Relaxed structures from a DFT study of a regular Si-N bond near the interface of Si3N4 on Si(001)

They can include metastable forms and reference structures, such as a clean host or a free molecule. Learned potentials proposed many of the starting structures, and made any amorphous part.

A reaction's end (H20N72OSi163), relaxed in HSE06:
256
Lattice="11.5491 0 0 0 11.5491 0 0.5542 0.4135 28.1478" pbc="T T T"
N 6.863 3.528 0.032
Si 6.558 8.942 0.032
N 11.412 4.998 0.102
N 6.548 10.63 0.116
H 0.09 5.973 0.243
N 4.042 3.93 0.471
N 4.156 0.221 0.573
Si 9.705 0.446 0.801
Si 9.928 4.542 0.98
Si 9.71 8.464 0.975
Si 2.486 3.455 1.143
Si 5.644 3.797 1.215
Si 2.55 11.517 1.236
Si 2.823 7.723 1.342
Si 5.644 11.408 1.407
Si 5.215 7.832 1.553
Si 9.964 2.361 2.214
Si 2.13 5.659 2.342
Si 9.773 6.383 2.37
Si 5.889 5.806 2.508
Si 9.628 10.203 2.485
Si 5.993 1.913 2.572
Si 2.171 9.639 2.581
Si 2.269 1.803 2.703
Si 5.718 9.678 2.93
Si 8.036 2.163 3.719
Si 0.189 6.059 3.696
Si 0.202 2.153 3.78
Si 7.878 6.052 3.768
Si 0.103 9.887 3.762
Si 3.969 5.777 3.883
Si 4.148 1.934 4.05
Si 7.825 9.853 3.954
Si 3.844 9.742 4.222
Si 0.184 4.114 5.103
Si 7.931 4.081 5.11
Si 0.172 7.931 5.136
Si 0.171 0.232 5.181
Si 7.897 0.278 5.218
Si 7.857 7.89 5.237
Si 4.048 3.931 5.294
Si 3.955 7.705 5.314
Si 4.009 0.131 5.49
Si 6.021 4.035 6.549
Si 9.83 4.068 6.508
Si 9.813 7.87 6.547
Si 9.818 0.195 6.583
Si 2.064 4.04 6.556
Si 5.936 7.848 6.594
Si 2.026 7.858 6.607
Si 2.014 0.216 6.678
Si 6.018 0.197 6.675
Si 9.817 2.16 7.905
Si 5.968 5.935 7.944
Si 9.812 5.958 7.927
Si 9.818 9.792 7.929
Si 2.041 2.164 7.979
Si 5.981 2.154 7.971
Si 2.056 5.942 7.951
Si 2.073 9.784 7.963
Si 5.982 9.771 7.964
Si 4.012 2.163 9.284
Si 7.915 2.157 9.302
Si 11.688 2.165 9.34
Si 11.711 5.947 9.326
Si 4.014 5.968 9.273
Si 7.882 5.953 9.297
Si 4.027 9.796 9.29
Si 7.905 9.775 9.318
Si 11.72 9.77 9.336
Si 4.023 0.2 10.592
Si 7.897 0.207 10.611
Si 11.718 0.195 10.62
Si 4.008 4.08 10.665
Si 7.886 4.065 10.698
Si 11.717 4.076 10.73
Si 7.886 7.849 10.685
Si 11.727 7.843 10.722
Si 4.025 7.868 10.674
Si 5.95 0.255 11.931
Si 2.107 0.223 11.95
Si 5.926 4.092 12.027
Si 5.952 7.907 12.042
Si 9.809 11.69 11.975
Si 2.119 4.095 12.074
Si 9.799 4.07 12.079
Si 9.788 7.78 12.068
Si 2.122 7.861 12.085
Si 2.16 2.126 13.344
Si 5.873 2.149 13.341
Si 9.83 2.076 13.29
Si 9.75 9.742 13.315
Si 2.062 9.871 13.318
Si 5.948 9.914 13.299
Si 5.979 5.99 13.439
Si 2.162 5.964 13.547
Si 9.824 5.92 13.565
Si 7.864 2.029 14.535
Si 11.767 2.011 14.621
Si 11.661 9.704 14.645
Si 4.003 10.12 14.602
Si 7.845 9.77 14.688
Si 4.002 2.26 14.829
Si 7.841 5.879 14.897
Si 11.788 5.873 14.948
Si 4.144 6.093 14.912
Si 4.122 8.276 15.947
Si 11.513 11.633 15.927
Si 7.815 11.747 15.957
Si 7.954 3.767 16.056
Si 7.764 7.893 16.148
Si 3.864 0.35 16.211
Si 11.848 3.772 16.153
Si 11.827 7.908 16.198
Si 4.19 4.152 16.337
H 9.668 9.778 17.136
Si 9.673 0.672 17.325
Si 9.866 3.14 17.282
Si 9.755 8.281 17.295
Si 2.328 8.526 17.381
Si 1.735 11.53 17.39
Si 5.948 11.744 17.373
Si 5.885 8.564 17.461
Si 6.231 3.301 17.605
Si 2.199 3.919 17.627
N 2.039 10.043 18.234
N 6.045 10.171 18.165
O 2.982 2.589 18.323
N 6.248 1.612 18.424
N 1.025 1.019 18.611
N 2.74 7.331 18.568
H 1.804 1.706 18.695
N 5.621 7.399 18.728
H 6.379 6.733 18.833
N 9.806 3.989 18.86
H 6.802 10.138 18.859
H 3.641 2.683 19.029
N 6.669 4.366 18.957
N 1.342 4.638 19.003
H 11.576 7.2 18.962
Si 4.174 6.826 19.427
N 4.017 5.095 19.481
N 11.094 9.88 19.499
Si 9.845 11.105 19.485
Si 1.353 7.295 19.608
Si 9.82 8.662 19.607
Si 8.243 4.066 19.678
Si 11.34 4.188 19.73
Si 1.226 10.112 19.809
N 8.669 9.961 20.064
Si 0.488 1.134 20.246
Si 6.396 1.702 20.19
Si 5.393 4.306 20.201
Si 2.468 4.936 20.347
N 10.418 0.672 20.603
N 7.792 2.634 20.625
N 0.421 2.805 20.599
N 1.663 8.712 20.569
N 5.061 2.698 20.669
H 9.82 1.442 20.884
N 1.748 6.349 20.93
H 3.98 10.247 20.907
N 9.319 7.721 20.996
H 6.116 8.668 21.048
N 1.508 11.433 20.961
N 8.412 5.04 21.096
N 10.975 5.015 21.247
N 4.173 7.157 21.204
N 5.975 0.559 21.476
H 6.544 5.756 21.636
Si 2.608 7.744 21.576
Si 8.342 9.165 21.594
N 5.797 5.075 21.687
Si 9.632 6.12 21.691
N 3.103 4.346 21.841
N 6.616 9.203 21.755
N 3.99 10.384 21.918
Si 11.243 3.447 22.014
Si 8.286 3.591 22.007
Si 4.872 1.775 22.148
Si 4.299 5.685 22.229
Si 5.705 10.567 22.295
Si 2.64 11.432 22.298
N 3.167 1.545 22.371
N 9.767 2.775 22.387
H 11.612 8.733 22.486
Si 2.506 3.074 22.848
H 11.025 11.509 22.818
N 11.327 7.954 23.065
N 0.817 3.012 23.193
N 2.434 8.088 23.162
N 8.974 9.517 23.218
N 9.309 6.396 23.424
N 7.99 3.799 23.719
N 5.44 2.018 23.804
Si 9.831 8.071 23.828
N 10.895 11.498 23.829
N 8.226 0.932 23.86
Si 9.102 2.405 23.911
N 4.23 5.923 23.927
N 2.12 10.828 23.885
Si 1.121 7.422 23.956
N 6.06 10.812 24.004
N 1.376 5.779 24.104
Si 9.23 11.061 24.176
H 4.44 7.914 24.276
Si 6.59 0.87 24.443
N 3.07 3.501 24.388
Si 2.677 9.238 24.38
H 0.613 5.263 24.529
Si 8.404 5.314 24.486
N 4.312 8.808 24.737
Si 11.99 2.735 24.829
Si 2.837 5.18 24.753
Si 0.793 11.525 24.802
N 7.051 6.281 24.895
Si 5.505 5.616 25.028
N 10.284 2.512 25.066
Si 4.465 2.77 25.068
Si 5.576 9.761 25.297
N 1.404 8.417 25.36
N 1.284 1.477 25.542
N 10.097 8.391 25.555
N 5.233 4.115 25.79
N 8.796 10.822 25.849
N 11.957 4.074 25.894
N 9.125 4.877 26.018
N 6.577 1.003 26.184
N 11.874 10.705 26.171
N 3.925 1.705 26.31
Si 10.318 3.716 26.252
N 6.987 8.824 26.286
Si 11.655 9.029 26.277
Si 6.776 7.058 26.449
Si 8.82 9.214 26.355
N 2.821 5.321 26.492
N 4.771 10.565 26.535
N 5.205 6.49 26.573
Si 2.308 1.702 26.941
Si 5.045 0.621 27.003
H 4.064 10.021 27.007
Si 8.001 11.926 27.028
Si 4.445 5.039 27.073
Si 1.424 4.554 27.158
H 10.271 3.239 27.636
Si 8.589 5.075 27.684
N 7.798 6.576 27.697
Si 11.994 11.064 27.844
N 9.036 1.311 27.896
N 2.07 3.167 27.938
N 11.6 9.238 28.043
N 2.033 11.874 28.002
H 7.749 2.974 28.117
H 8.393 7.309 28.07
H 2.999 8.323 28.061
N 8.84 8.995 28.064
